Relaxed structures from a DFT study of a stack of orthorhombic HfO2(100) on amorphous Al2O3

They can include metastable forms and reference structures, such as a clean host or a free molecule. Learned potentials proposed many of the starting structures, and made any amorphous part.

A periodic cell (Al54Hf50O181), relaxed in r2SCAN:
285
Lattice="11.2608 0 0 0.0512 11.2991 0 0 0 24.4026" pbc="T T T"
O 7.09 3.951 0.028
O 6.175 1.587 0.089
O 3.61 8.156 0.11
O 7.467 8.695 0.129
O 4.497 10.736 0.094
O 1.386 3.41 0.159
O 4.669 4.469 0.232
O 8.585 6.108 0.157
O 10.051 10.056 0.369
O 8.96 2.181 0.505
O 11.087 6.463 0.529
O 1.822 10.959 0.534
Hf 6.409 11.055 0.936
Hf 1.902 1.668 1.124
Hf 8.827 4.243 1.135
Hf 4.129 6.372 1.052
Hf 11.061 8.337 1.214
Hf 1.069 5.069 1.414
Hf 9.845 0.624 1.547
Hf 5.52 3.029 1.457
Hf 7.519 7.197 1.502
Hf 3.252 9.698 1.461
O 3.766 1.799 1.817
O 8.153 10.897 1.969
O 10.6 4.025 2.071
O 1.546 8.546 2.065
O 5.906 6.139 2.22
O 9.429 7.902 2.403
O 0.438 1.143 2.487
O 7.302 3.4 2.545
O 2.809 5.621 2.517
O 5.099 10.171 2.459
O 6.053 1.2 2.68
O 3.866 7.958 2.716
O 1.634 3.38 2.763
O 8.344 5.645 2.778
O 10.564 10.219 2.833
O 0.405 6.346 3.129
O 7.097 8.5 3.125
O 2.665 10.868 3.144
O 9.379 1.746 3.229
O 4.884 3.912 3.233
Hf 4.344 0.634 3.708
Hf 8.793 9.622 3.688
Hf 11.115 2.883 3.764
Hf 6.582 5.106 3.846
Hf 2.123 7.396 3.773
Hf 7.534 1.828 4.066
Hf 3.067 4.067 4.105
Hf 9.854 6.338 4.065
Hf 5.319 8.616 4.082
Hf 0.818 10.851 4.094
O 3.163 1.997 4.62
O 0.948 8.806 4.644
O 7.692 11.054 4.622
O 9.961 4.302 4.66
O 5.428 6.567 4.692
O 0.151 1.286 5.118
O 2.407 5.811 5.119
O 9.183 8.077 5.073
O 4.675 10.36 5.107
O 6.911 3.527 5.175
O 5.776 1.293 5.342
O 1.302 3.535 5.381
O 8.06 5.806 5.359
O 3.544 8.088 5.356
O 10.323 10.329 5.4
O 8.789 2.014 5.834
O 11.065 6.54 5.823
O 6.58 8.815 5.817
O 2.07 11.039 5.845
O 4.31 4.271 5.85
Hf 1.943 1.782 6.385
Hf 8.71 4.068 6.394
Hf 4.211 6.337 6.388
Hf 10.964 8.596 6.377
Hf 6.485 10.859 6.369
Hf 9.942 0.609 6.709
Hf 5.475 2.856 6.733
Hf 0.961 5.119 6.714
Hf 7.736 7.387 6.701
Hf 3.252 9.652 6.728
O 6.052 6.215 7.246
O 3.766 1.683 7.284
O 10.532 3.947 7.291
O 1.528 8.526 7.281
O 8.284 10.755 7.293
O 0.47 1.104 7.722
O 2.737 5.632 7.7
O 9.505 7.916 7.744
O 7.249 3.393 7.758
O 5.05 10.156 7.78
O 6.132 1.131 8.002
O 1.611 3.363 8.024
O 8.424 5.636 7.964
O 3.895 7.907 7.97
O 10.622 10.148 7.995
O 9.377 1.733 8.484
O 4.896 3.944 8.487
O 0.392 6.243 8.454
O 7.162 8.458 8.459
O 2.698 10.737 8.5
Hf 4.379 0.567 9.021
Hf 11.07 2.841 9.024
Hf 6.604 5.127 8.993
Hf 2.123 7.35 8.983
Hf 8.83 9.668 9.047
Hf 3.09 3.991 9.346
Hf 9.848 6.357 9.334
Hf 0.83 10.764 9.282
Hf 7.574 1.834 9.405
Hf 5.371 8.537 9.383
O 5.343 6.49 9.811
O 3.177 1.942 9.906
O 0.93 8.749 9.899
O 7.684 11.102 9.948
O 10.016 4.323 9.977
O 2.426 5.715 10.224
O 0.183 1.187 10.288
O 6.957 3.568 10.355
O 9.259 8.084 10.392
O 8.02 5.851 10.517
O 4.72 10.299 10.483
O 3.505 8.029 10.63
O 10.266 10.38 10.593
O 5.71 1.326 10.672
O 1.297 3.457 10.693
O 6.724 8.843 11.007
O 8.833 2.013 11.158
O 4.323 4.222 11.206
O 11.058 6.574 11.182
O 2.086 10.871 11.175
Hf 1.875 1.551 11.492
Hf 8.592 4.143 11.63
Hf 4.083 6.256 11.599
Hf 11.013 8.706 11.621
Hf 6.491 10.815 11.673
Hf 0.798 5.022 11.884
Hf 7.845 7.383 11.938
Hf 9.973 0.605 12.137
Hf 3.381 9.511 12.084
Hf 5.336 2.739 12.169
O 5.884 6.771 12.328
O 10.4 4.073 12.638
O 3.413 1.948 12.714
O 2.363 5.891 12.71
O 8.392 10.625 12.657
O 1.49 8.494 12.757
O 0.407 1.611 12.907
O 7.092 3.393 12.949
O 8.314 5.683 13.076
O 9.645 8.053 13.096
O 11.053 10.303 13.08
O 6.11 0.933 13.168
O 5.193 9.789 13.159
O 3.806 7.686 13.392
O 7.36 8.216 13.813
O 9.396 1.923 13.899
Al 10.933 2.938 13.928
O 1.369 3.849 13.87
Al 5.608 7.748 13.872
O 2.849 10.413 13.866
Al 2.104 7.134 14.014
Al 8.646 9.475 14.042
Al 2.891 2.869 14.141
O 4.415 3.766 14.097
Al 1.183 9.885 14.162
Al 7.897 2.709 14.339
O 0.318 6.33 14.424
Al 7.668 5.71 14.719
Al 10.148 7.324 14.704
Al 6.372 0.341 14.796
O 5.917 6.051 14.781
Al 4.195 9.926 14.971
Al 4.467 5.13 15.172
O 7.755 10.522 15.224
O 2.757 5.791 15.328
O 1.575 8.394 15.26
O 8.077 4.116 15.404
Al 0.976 4.929 15.374
O 10.001 9.019 15.368
O 6.95 1.821 15.474
O 2.338 2.106 15.527
O 5.234 8.491 15.459
O 10.779 3.83 15.57
O 0.76 10.952 15.599
O 8.897 6.575 15.71
O 5.044 11.298 15.771
Al 1.645 0.907 16.485
O 3.213 9.929 16.491
Al 9.351 3.961 16.648
Al 10.968 9.934 16.557
O 4.428 4.848 16.926
Al 2.206 8.619 16.916
Al 8.169 10.267 16.922
Al 6.081 8.111 16.967
Al 7.288 1.985 17.166
O 1.16 5.22 17.196
O 9.036 2.31 17.273
O 7.819 8.595 17.29
Al 2.917 5.648 17.442
O 6.62 6.429 17.404
O 9.767 10.855 17.422
Al 4.326 10.976 17.459
Al 8.527 6.863 17.63
O 7.246 0.292 17.721
O 0.456 1.39 17.728
O 3.098 7.369 17.734
O 2.787 0.667 17.834
O 0.725 9.161 17.786
O 6.411 3.196 17.928
Al 5.911 4.839 17.894
O 5.321 9.395 17.885
O 8.964 5.064 17.971
Al 10.058 1.182 18.217
O 10.288 7.154 18.22
Al 0.213 5.851 18.565
O 5.026 0.266 19.008
Al 1.635 1.114 19.144
O 3.1 5.351 19.269
Al 0.041 8.333 19.276
Al 6.875 0.111 19.44
O 1.213 7 19.458
Al 4.98 9.238 19.577
O 1.662 2.868 19.71
O 5.817 4.948 19.656
O 7.949 6.802 19.703
Al 3.052 7.243 19.727
O 10.152 2.135 19.76
O 10.809 4.756 19.771
O 4.97 7.492 19.841
O 3.2 9.202 19.808
Al 8.999 5.142 19.943
O 0.522 11.166 19.944
O 8.749 0.195 19.968
O 9.78 8.889 20.117
Al 3.041 3.892 20.213
O 4.426 2.835 20.284
O 8.075 3.707 20.301
Al 6.273 6.464 20.322
O 6.423 9.977 20.335
Al 4.42 1.088 20.43
O 6.773 1.625 20.351
Al 0.081 3.22 20.397
Al 6.236 3.378 20.428
O 2.735 0.582 20.502
Al 8.56 1.988 20.618
Al 10.213 10.57 20.642
Al 2.043 10.232 20.727
O 0.815 8.932 20.957
Al 8.865 7.688 21.127
O 9.27 5.986 21.563
O 3.022 7.169 21.781
O 4.988 0.313 21.948
O 2.521 4.294 21.914
O 7.713 8.7 22.04
O 0.217 2.765 22.103
O 6.382 6.252 22.059
Al 6.313 10.272 22.085
O 6.17 3.515 22.25
O 8.695 2.067 22.389
O 0.466 6.332 22.428
Al 0.282 8.09 22.391
O 2.763 10.089 22.405
O 10.258 10.565 22.392
O 5.271 8.883 22.534
Al 2.129 5.895 22.628
Al 3.572 8.541 22.787
Al 1.793 2.987 22.895
O 9.833 7.982 22.89
Al 3.642 0.156 23.102
Al 6.552 7.769 23.102
Al 7.226 2.486 23.346
Al 10.017 5.997 23.283
O 2.734 1.615 23.397
Al 10.145 2.473 23.405
Al 6.014 4.971 23.38
Al 8.818 9.572 23.391
O 7.413 10.861 23.374
O 10.001 4.224 23.769
O 0.827 8.914 23.815
Al 0.275 10.661 23.791
O 11.126 1.116 24.214
O 5.885 6.669 24.316
O 2.42 5.832 24.355

A periodic cell (Al54Hf50O181), relaxed in HSE06:
285
Lattice="11.2608 0 0 0.0512 11.2991 0 0 0 24.4026" pbc="T T T"
O 7.09 3.952 0.039
O 6.181 1.592 0.091
O 3.608 8.152 0.11
O 7.483 8.676 0.114
O 4.489 10.738 0.09
O 1.381 3.401 0.159
O 4.679 4.476 0.235
O 8.59 6.098 0.161
O 10.046 10.05 0.371
O 8.955 2.184 0.496
O 11.09 6.462 0.527
O 1.815 10.958 0.526
Hf 6.399 11.064 0.936
Hf 1.901 1.659 1.119
Hf 8.83 4.24 1.136
Hf 4.133 6.369 1.052
Hf 11.059 8.33 1.213
Hf 1.068 5.066 1.413
Hf 9.842 0.623 1.546
Hf 5.521 3.03 1.459
Hf 7.525 7.196 1.498
Hf 3.245 9.697 1.457
O 3.764 1.805 1.817
O 8.146 10.906 1.966
O 10.6 4.034 2.077
O 1.539 8.559 2.07
O 5.906 6.16 2.225
O 9.429 7.906 2.406
O 0.433 1.15 2.483
O 7.296 3.407 2.549
O 2.803 5.631 2.515
O 5.089 10.18 2.454
O 6.047 1.208 2.682
O 3.858 7.968 2.716
O 1.631 3.388 2.764
O 8.341 5.649 2.778
O 10.55 10.235 2.837
O 0.403 6.36 3.121
O 7.093 8.512 3.112
O 2.66 10.883 3.132
O 9.378 1.759 3.218
O 4.882 3.929 3.225
Hf 4.339 0.633 3.705
Hf 8.783 9.622 3.684
Hf 11.114 2.883 3.761
Hf 6.58 5.108 3.843
Hf 2.119 7.398 3.77
Hf 7.535 1.83 4.067
Hf 3.067 4.069 4.105
Hf 9.854 6.338 4.067
Hf 5.318 8.614 4.08
Hf 0.815 10.851 4.094
O 3.174 2.007 4.625
O 0.955 8.815 4.649
O 7.703 11.063 4.626
O 9.971 4.31 4.665
O 5.437 6.577 4.698
O 0.159 1.289 5.114
O 2.414 5.815 5.117
O 9.189 8.081 5.072
O 4.683 10.361 5.103
O 6.916 3.531 5.173
O 5.784 1.294 5.344
O 1.309 3.538 5.382
O 8.066 5.809 5.357
O 3.55 8.091 5.356
O 10.336 10.333 5.406
O 8.8 2.023 5.825
O 4.319 4.282 5.843
O 11.074 6.549 5.816
O 6.591 8.824 5.807
O 2.081 11.05 5.835
Hf 1.945 1.783 6.382
Hf 8.711 4.069 6.391
Hf 4.212 6.338 6.387
Hf 10.965 8.598 6.377
Hf 6.486 10.858 6.368
Hf 9.941 0.611 6.709
Hf 5.473 2.858 6.732
Hf 0.961 5.121 6.714
Hf 7.734 7.389 6.701
Hf 3.251 9.655 6.728
O 3.766 1.698 7.291
O 10.534 3.961 7.295
O 6.053 6.23 7.25
O 1.528 8.542 7.289
O 8.285 10.77 7.3
O 0.466 1.113 7.717
O 7.245 3.401 7.749
O 2.733 5.644 7.697
O 9.502 7.924 7.744
O 5.045 10.165 7.776
O 6.127 1.139 8.005
O 1.612 3.372 8.025
O 8.422 5.644 7.961
O 3.893 7.916 7.971
O 10.618 10.156 7.999
O 0.394 6.257 8.448
O 9.379 1.748 8.476
O 4.898 3.956 8.481
O 7.162 8.473 8.451
O 2.698 10.752 8.494
Hf 4.378 0.569 9.021
Hf 11.071 2.844 9.019
Hf 6.606 5.128 8.988
Hf 2.122 7.352 8.981
Hf 8.829 9.669 9.047
Hf 3.094 3.99 9.348
Hf 9.849 6.358 9.335
Hf 0.832 10.764 9.283
Hf 7.577 1.832 9.403
Hf 5.373 8.535 9.384
O 5.352 6.495 9.816
O 3.189 1.949 9.918
O 0.94 8.758 9.907
O 10.03 4.332 9.982
O 7.692 11.107 9.957
O 2.44 5.717 10.222
O 0.196 1.191 10.28
O 6.982 3.572 10.337
O 9.264 8.087 10.393
O 8.031 5.853 10.515
O 4.728 10.299 10.483
O 3.514 8.03 10.63
O 10.275 10.383 10.597
O 5.719 1.329 10.68
O 1.305 3.462 10.691
O 6.733 8.849 11
O 8.846 2.017 11.151
O 4.334 4.225 11.21
O 11.067 6.583 11.173
O 2.097 10.881 11.175
Hf 1.872 1.557 11.491
Hf 8.593 4.137 11.625
Hf 4.084 6.258 11.6
Hf 11.014 8.707 11.622
Hf 6.492 10.812 11.674
Hf 0.797 5.027 11.878
Hf 7.841 7.38 11.938
Hf 9.972 0.606 12.143
Hf 3.378 9.508 12.088
Hf 5.32 2.728 12.184
O 5.882 6.784 12.329
O 10.403 4.088 12.635
O 3.401 1.96 12.725
O 2.359 5.897 12.708
O 8.394 10.63 12.668
O 1.492 8.498 12.761
O 0.4 1.623 12.9
O 7.088 3.379 12.94
O 8.302 5.679 13.07
O 9.643 8.053 13.095
O 11.059 10.304 13.081
O 6.095 0.922 13.173
O 5.192 9.777 13.157
O 3.803 7.685 13.393
O 7.363 8.212 13.813
O 9.397 1.937 13.889
Al 10.93 2.952 13.922
O 1.364 3.855 13.874
Al 5.607 7.756 13.87
O 2.854 10.405 13.871
Al 2.102 7.134 14.016
Al 8.644 9.471 14.045
O 4.406 3.768 14.109
Al 2.881 2.877 14.154
Al 1.186 9.879 14.165
Al 7.896 2.71 14.334
O 0.316 6.339 14.429
Al 7.662 5.714 14.713
Al 10.143 7.326 14.704
Al 6.371 0.331 14.799
O 5.911 6.051 14.78
Al 4.195 9.915 14.976
Al 4.461 5.137 15.177
O 7.753 10.514 15.229
O 2.751 5.79 15.329
O 1.575 8.393 15.262
O 8.07 4.118 15.394
Al 0.971 4.937 15.374
O 9.998 9.018 15.367
O 6.963 1.809 15.468
O 2.327 2.104 15.53
O 5.24 8.489 15.462
O 10.773 3.841 15.563
O 0.766 10.943 15.604
O 8.895 6.572 15.707
O 5.045 11.286 15.774
Al 1.649 0.9 16.487
O 3.219 9.915 16.496
Al 9.343 3.968 16.636
Al 10.97 9.928 16.557
O 4.425 4.861 16.93
Al 2.203 8.612 16.919
Al 8.173 10.264 16.924
Al 6.088 8.112 16.968
Al 7.295 1.984 17.16
O 1.156 5.218 17.196
O 9.043 2.314 17.261
O 7.823 8.593 17.292
O 6.622 6.432 17.408
O 9.771 10.854 17.419
Al 2.909 5.644 17.45
Al 4.329 10.967 17.461
Al 8.526 6.856 17.633
O 7.262 0.294 17.727
O 0.463 1.379 17.731
O 3.087 7.363 17.742
O 2.786 0.653 17.832
O 0.718 9.146 17.784
O 6.417 3.205 17.894
Al 5.912 4.841 17.893
O 5.325 9.388 17.893
O 8.965 5.062 17.966
Al 10.062 1.186 18.2
O 10.284 7.143 18.23
Al 0.208 5.842 18.566
O 5.031 0.278 18.995
Al 1.636 1.096 19.146
O 3.093 5.339 19.273
Al 0.04 8.322 19.279
Al 6.868 0.109 19.442
O 1.208 6.988 19.461
Al 4.978 9.215 19.581
O 1.661 2.849 19.719
O 5.823 4.935 19.656
O 7.948 6.79 19.707
Al 3.045 7.232 19.73
O 10.145 2.115 19.754
O 10.805 4.736 19.763
O 4.968 7.474 19.845
O 3.202 9.185 19.813
Al 8.999 5.134 19.94
O 8.735 0.181 19.992
O 0.525 11.153 19.952
O 9.786 8.878 20.122
Al 3.035 3.881 20.22
O 6.768 1.626 20.349
O 4.424 2.831 20.303
O 8.078 3.698 20.301
Al 6.275 6.451 20.326
O 6.402 9.981 20.338
Al 4.424 1.082 20.426
Al 0.075 3.201 20.392
Al 6.238 3.376 20.447
O 2.741 0.564 20.495
Al 8.555 1.976 20.619
Al 10.21 10.561 20.643
Al 2.045 10.218 20.727
O 0.816 8.921 20.956
Al 8.866 7.678 21.128
O 9.278 5.98 21.557
O 3.02 7.16 21.785
O 4.981 0.309 21.949
O 2.505 4.288 21.915
O 7.711 8.696 22.029
O 0.208 2.757 22.1
O 6.385 6.247 22.062
Al 6.302 10.267 22.088
O 6.184 3.517 22.263
O 8.694 2.064 22.389
O 0.464 6.336 22.433
Al 0.274 8.091 22.391
O 2.763 10.077 22.403
O 10.257 10.548 22.394
O 5.271 8.873 22.536
Al 2.124 5.891 22.631
Al 3.573 8.532 22.787
Al 1.78 2.981 22.895
O 9.826 7.973 22.887
Al 3.631 0.15 23.097
Al 6.559 7.764 23.098
Al 10.018 5.994 23.283
O 2.722 1.609 23.393
Al 7.241 2.491 23.359
Al 10.141 2.473 23.404
Al 6.024 4.973 23.388
Al 8.811 9.561 23.387
O 7.4 10.846 23.38
O 10.001 4.222 23.771
O 0.816 8.912 23.817
Al 0.261 10.654 23.792
O 11.114 1.109 24.214
O 5.892 6.668 24.317
O 2.424 5.822 24.356
